Relaxed point defects in TiSi5Re4 (Cmmm)

Each is one defect in a periodic cell, named by the atoms that it adds and removes. Nearby atoms may have rearranged, and its site needn't be the most stable one. Unless it was free, the lattice is the bulk crystal's, which may come from another functional.

One interstitial H atom (HRe16Si20Ti4, net moment 0.7 μB), relaxed in r2SCAN with the lattice free:
41
Lattice="2.194 -6.9136 4.4157 2.1974 -6.913 -4.4165 10.9754 -6.9144 -0.0038" pbc="T T T"
Re 13.193 -15.407 -2.225
Si 10.983 -13.826 -2.232
Re 8.784 -12.239 -2.228
Si 10.982 -11.06 -2.225
Si 6.593 -11.038 -2.216
Si 4.395 -9.686 -2.226
Si 8.788 -9.68 -2.224
Re 6.579 -8.492 -2.226
Re 2.217 -5.337 -2.224
Si 4.362 -6.912 -1.969
Re 13.177 -19.147 -0.018
Si 8.797 -16.568 -0.018
Si 13.177 -16.575 -0.016
Re 10.989 -15.424 -0.018
Ti 8.851 -13.825 -0.042
Ti 13.157 -13.829 0.001
Re 6.592 -12.185 -0.039
Re 10.979 -12.233 -0.016
Si 4.39 -11.081 -0.012
Si 8.793 -11.078 -0.019
Si 10.976 -9.663 -0.015
Si 6.592 -9.645 -0.017
Re 4.392 -8.514 0.004
Re 8.791 -8.504 -0.016
Ti 6.603 -6.911 -0.006
Re 4.398 -5.306 0.003
Si 2.199 -4.18 -0.013
Re 2.203 -1.642 -0.036
H 7.002 -13.827 0.479
Si 4.384 -6.911 2.122
Re 13.178 -15.415 2.191
Si 10.98 -13.827 2.194
Re 8.772 -12.24 2.191
Si 6.593 -11.051 2.187
Si 10.977 -11.057 2.192
Si 4.395 -9.7 2.202
Si 8.789 -9.681 2.19
Re 6.589 -8.499 2.19
Re 2.199 -5.325 2.196
Ti 13.163 -13.828 4.388
Si 8.788 -11.079 4.399
